Relaxed structures: Pnma CaH2(011) on P21/c Ca3WO6(10-1)

1 cell of CaH2(011) on 1 of Ca3WO6(10-1), with [100] along [010]; the film is strained by +4.3% and −1.2% in the plane and −0.7% along its normal. The learned potential PET-MAD placed the film on the substrate, for up to three pairs of terminations. DFT then relaxed up to 6 Å on each side of the interface, with the rest of the substrate held and the rest of the film rigid, and the same atoms of each slab alone.

The interface (45 Ca, 48 H, 42 O and 7 W atoms), relaxed in r2SCAN+rVV10:
142
Lattice="5.8114 0 0 0 7.9672 0 0 0 51.2" pbc="T T F"
O 4.679 3.481 6.786
O 1.676 3.552 7.393
O 0.28 5.779 7.755
W 0.022 3.929 8.055
Ca 3.292 2.327 8.325
Ca 5.709 7.863 8.396
Ca 2.484 5.66 8.582
O 5.578 2.057 8.785
O 3.703 7.559 9.239
O 4.195 4.346 9.273
O 1.029 4.245 9.881
O 1.217 7.358 10.119
O 2.586 1.754 10.416
Ca 5.485 5.728 10.899
Ca 0.319 2.082 10.989
W 2.876 7.927 10.992
Ca 2.878 3.923 11.104
O 3.211 6.125 11.575
O 4.505 0.484 11.836
O 4.776 3.496 12.234
O 1.89 0.329 12.578
O 1.604 3.344 12.85
O 0.311 5.707 13.128
Ca 3.253 1.875 13.675
W 0 3.916 13.767
Ca 0 7.899 13.767
Ca 2.558 5.956 13.859
O 5.5 2.125 14.406
O 4.208 4.488 14.684
O 3.922 7.502 14.956
O 1.016 4.33 15.337
O 1.302 7.344 15.608
O 2.595 1.74 15.887
Ca 5.464 5.876 16.434
Ca 2.906 3.933 16.526
W 2.906 7.916 16.526
Ca 0.348 1.99 16.618
O 3.217 6.125 17.165
O 4.51 0.521 17.443
O 4.796 3.536 17.715
O 1.89 0.363 18.096
O 1.604 3.378 18.368
O 0.311 5.741 18.646
Ca 3.253 1.909 19.193
W 0 3.95 19.285
Ca 0 7.933 19.285
Ca 2.558 5.99 19.377
O 5.5 2.159 19.924
O 4.208 4.522 20.202
O 3.922 7.536 20.474
O 1.024 4.364 20.847
O 1.309 7.355 21.135
O 2.581 1.777 21.376
Ca 5.454 5.882 21.928
Ca 2.918 3.983 22.033
W 2.899 7.959 22.048
Ca 0.362 2.072 22.117
O 3.238 6.196 22.749
O 4.5 0.627 22.927
O 4.838 3.656 23.186
O 1.893 0.46 23.607
O 1.634 3.39 23.82
O 0.323 5.795 24.141
Ca 5.795 7.957 24.639
Ca 3.228 2.012 24.74
W 0.058 3.992 24.771
Ca 2.633 5.927 25.045
O 5.556 2.153 25.331
O 4.3 4.395 25.786
H 3.874 7.848 25.896
O 1.181 4.482 26.222
H 1.014 7.502 26.612
H 2.312 1.935 26.987
H 3.197 5.992 27.347
Ca 5.755 1.717 27.518
Ca 5.436 5.739 27.47
Ca 2.556 4.003 28.05
Ca 2.73 7.922 28.149
H 0.272 3.715 28.406
H 4.944 7.772 28.359
H 3.982 2.269 29.068
H 1.307 6.228 29.169
H 1.128 1.234 29.499
H 4.274 5.281 29.578
H 2.049 3.728 30.277
H 3.269 7.714 30.325
Ca 5.598 3.543 30.516
Ca 5.515 7.48 30.512
Ca 2.712 1.753 31.243
Ca 2.602 5.728 31.248
H 4.973 1.537 31.413
H 0.358 5.517 31.454
H 1.355 0.016 32.2
H 3.96 4.002 32.199
H 1.053 3.027 32.64
H 4.262 7.018 32.644
H 3.262 1.507 33.42
H 2.052 5.491 33.42
Ca 5.515 1.263 33.582
Ca 5.61 5.248 33.583
Ca 2.704 3.5 34.373
Ca 2.609 7.485 34.373
H 4.957 3.256 34.536
H 0.356 7.24 34.537
H 1.355 1.732 35.315
H 3.96 5.717 35.314
H 4.262 0.766 35.76
H 1.053 4.743 35.755
H 3.262 3.222 36.536
H 2.052 7.206 36.535
Ca 5.515 2.978 36.697
Ca 5.61 6.963 36.699
Ca 2.609 1.234 37.488
Ca 2.704 5.215 37.488
H 0.356 0.988 37.653
H 4.957 4.972 37.652
H 1.355 3.447 38.431
H 3.96 7.433 38.43
H 4.262 2.482 38.875
H 1.053 6.458 38.871
H 2.062 0.97 39.616
H 3.252 4.955 39.616
Ca 5.625 0.762 39.825
Ca 5.501 4.743 39.824
Ca 2.553 2.968 40.597
Ca 2.761 6.95 40.597
H 0.301 2.771 40.763
H 5.015 6.753 40.762
H 3.923 1.243 41.54
H 1.391 5.224 41.54
H 1.231 0.211 41.877
H 4.083 4.194 41.877
H 1.84 2.696 42.789
H 3.476 6.683 42.79
Ca 5.428 2.671 42.95
Ca 5.699 6.654 42.95
Ca 2.787 0.75 43.652
Ca 2.53 4.734 43.653
H 5.066 0.634 43.923
H 0.251 4.616 43.923
H 3.617 2.879 44.417
H 1.692 6.857 44.417

The strained slab of Pnma CaH2(011) alone (24 Ca and 48 H atoms), relaxed in r2SCAN+rVV10:
72
Lattice="5.8114 0 0 0 7.9672 0 0 0 32" pbc="T T F"
H 4.584 3.632 7.155
H 0.717 7.615 7.154
H 2.151 1.883 7.61
H 3.15 5.866 7.611
Ca 5.686 1.763 7.896
Ca 5.426 5.747 7.896
Ca 2.784 3.826 8.595
Ca 2.516 7.809 8.595
H 0.567 3.813 8.732
H 4.733 7.796 8.733
H 4.12 2.299 9.653
H 1.181 6.283 9.654
H 1.016 1.28 9.976
H 4.284 5.264 9.976
H 2.102 3.722 10.768
H 3.198 7.705 10.768
Ca 5.659 3.537 10.945
Ca 5.453 7.521 10.944
Ca 2.716 1.749 11.725
Ca 2.583 5.733 11.725
H 4.963 1.549 11.906
H 0.337 5.532 11.907
H 1.348 0.033 12.664
H 3.953 4.018 12.662
H 1.046 3.044 13.104
H 4.255 7.035 13.108
H 3.255 1.523 13.884
H 2.045 5.508 13.884
Ca 5.508 1.279 14.046
Ca 5.603 5.264 14.047
Ca 2.697 3.517 14.837
Ca 2.602 7.502 14.836
H 4.95 3.273 15
H 0.349 7.257 15.001
H 1.348 1.748 15.779
H 3.953 5.734 15.778
H 4.255 0.783 16.223
H 1.046 4.759 16.219
H 3.255 3.239 17
H 2.045 7.223 16.999
Ca 5.508 2.995 17.161
Ca 5.603 6.98 17.162
Ca 2.602 1.25 17.952
Ca 2.697 5.232 17.952
H 0.349 1.005 18.117
H 4.95 4.988 18.115
H 1.348 3.464 18.895
H 3.953 7.45 18.893
H 4.255 2.498 19.339
H 1.046 6.475 19.335
H 2.055 0.987 20.079
H 3.245 4.972 20.08
Ca 5.617 0.779 20.289
Ca 5.494 4.76 20.288
Ca 2.546 2.984 21.061
Ca 2.754 6.967 21.061
H 0.294 2.787 21.227
H 5.008 6.77 21.226
H 3.916 1.259 22.004
H 1.385 5.241 22.004
H 1.224 0.227 22.341
H 4.076 4.211 22.341
H 1.833 2.713 23.253
H 3.469 6.7 23.254
Ca 5.421 2.688 23.414
Ca 5.692 6.67 23.414
Ca 2.78 0.767 24.116
Ca 2.522 4.751 24.116
H 5.059 0.65 24.387
H 0.244 4.633 24.387
H 3.61 2.896 24.881
H 1.685 6.874 24.881

The interface (45 Ca, 48 H, 42 O and 7 W atoms), relaxed in r2SCAN+rVV10:
142
Lattice="5.8114 0 0 0 7.9672 0 0 0 50.4" pbc="T T F"
O 2.366 0.065 6.672
O 1.772 3.934 6.888
O 5.519 5.628 6.864
O 5.457 2.253 7.271
Ca 3.141 6.052 7.311
Ca 0.332 7.881 7.342
Ca 3.099 1.993 7.423
W 0.107 4.007 7.664
O 4.139 4.222 8.476
O 4.166 7.488 8.909
O 0.795 4.114 9.359
O 1.391 7.254 9.373
O 2.544 1.683 9.655
Ca 2.905 3.918 10.323
Ca 5.475 5.966 10.298
W 2.931 7.864 10.3
Ca 0.385 1.935 10.603
O 3.231 6.091 11.003
O 4.498 0.533 11.315
O 4.762 3.484 11.57
O 1.89 0.329 11.915
O 1.604 3.344 12.187
O 0.311 5.707 12.465
Ca 3.253 1.875 13.012
W 0 3.916 13.104
Ca 0 7.899 13.104
Ca 2.558 5.956 13.196
O 5.5 2.125 13.743
O 4.208 4.488 14.021
O 3.922 7.502 14.293
O 1.016 4.33 14.674
O 1.302 7.344 14.946
O 2.595 1.74 15.224
Ca 5.464 5.876 15.771
Ca 2.906 3.933 15.863
W 2.906 7.916 15.863
Ca 0.348 1.99 15.955
O 3.217 6.125 16.502
O 4.51 0.521 16.78
O 4.796 3.536 17.052
O 1.89 0.363 17.433
O 1.604 3.378 17.705
O 0.311 5.741 17.983
Ca 3.253 1.909 18.53
W 0 3.95 18.622
Ca 0 7.933 18.622
Ca 2.558 5.99 18.714
O 5.5 2.159 19.261
O 4.208 4.522 19.539
O 3.922 7.536 19.811
O 1.033 4.363 20.19
O 1.314 7.337 20.434
O 2.564 1.78 20.699
Ca 5.48 5.915 21.264
Ca 0.361 2.027 21.448
Ca 2.915 3.955 21.402
W 2.895 7.961 21.377
O 3.259 6.194 22.069
O 4.471 0.625 22.251
O 4.945 3.839 22.418
O 1.795 0.434 22.871
O 1.692 3.41 23.297
O 0.494 5.795 23.799
Ca 5.703 0.018 24.052
W 0.013 3.97 24.052
Ca 3.014 1.655 24.375
Ca 2.8 5.939 24.369
O 5.339 2.211 24.511
O 4.523 4.547 25.309
O 3.929 7.592 25.342
H 1.134 3.827 25.581
H 1.108 0.468 25.895
H 3.232 2.187 26.526
H 1.959 5.991 26.48
Ca 5.519 6.258 26.704
Ca 5.516 2.25 26.825
Ca 2.765 0.022 27.387
Ca 2.57 4.085 27.526
H 4.996 0.281 27.74
H 0.302 4.263 27.711
H 3.926 5.788 28.385
H 1.379 1.828 28.457
H 4.235 2.803 28.872
H 1.044 6.692 28.881
H 3.262 0.301 29.631
H 2.051 4.293 29.664
Ca 5.526 0.503 29.843
Ca 5.606 4.511 29.842
Ca 2.61 2.28 30.582
Ca 2.693 6.285 30.591
H 0.35 2.5 30.765
H 4.941 6.479 30.763
H 1.351 0.033 31.535
H 3.956 4.014 31.533
H 4.258 0.998 31.979
H 1.049 4.989 31.975
H 2.048 2.525 32.755
H 3.257 6.51 32.755
Ca 5.606 2.768 32.918
Ca 5.51 6.753 32.917
Ca 2.605 0.531 33.707
Ca 2.7 4.516 33.708
H 0.352 0.776 33.872
H 4.953 4.76 33.871
H 3.956 2.299 34.649
H 1.351 6.285 34.65
H 1.049 3.274 35.09
H 4.258 7.25 35.094
H 2.048 0.81 35.87
H 3.257 4.794 35.871
Ca 5.606 1.053 36.033
Ca 5.51 5.038 36.032
Ca 2.7 2.801 36.823
Ca 2.605 6.783 36.823
H 4.953 3.045 36.986
H 0.352 7.028 36.988
H 3.956 0.583 37.764
H 1.351 4.569 37.766
H 1.049 1.558 38.206
H 4.258 5.534 38.21
H 3.248 3.061 38.951
H 2.058 7.046 38.95
Ca 5.497 3.273 39.159
Ca 5.62 7.254 39.16
Ca 2.757 1.066 39.932
Ca 2.549 5.049 39.932
H 5.011 1.263 40.097
H 0.297 5.245 40.097
H 1.387 2.792 40.875
H 3.918 6.773 40.875
H 4.079 3.822 41.212
H 1.227 7.806 41.212
H 3.472 1.333 42.125
H 1.836 5.32 42.124
Ca 5.694 1.363 42.285
Ca 5.424 5.345 42.285
Ca 2.525 3.282 42.987
Ca 2.782 7.266 42.986
H 0.246 3.4 43.258
H 5.062 7.383 43.258
H 1.688 1.159 43.752
H 3.613 5.137 43.751
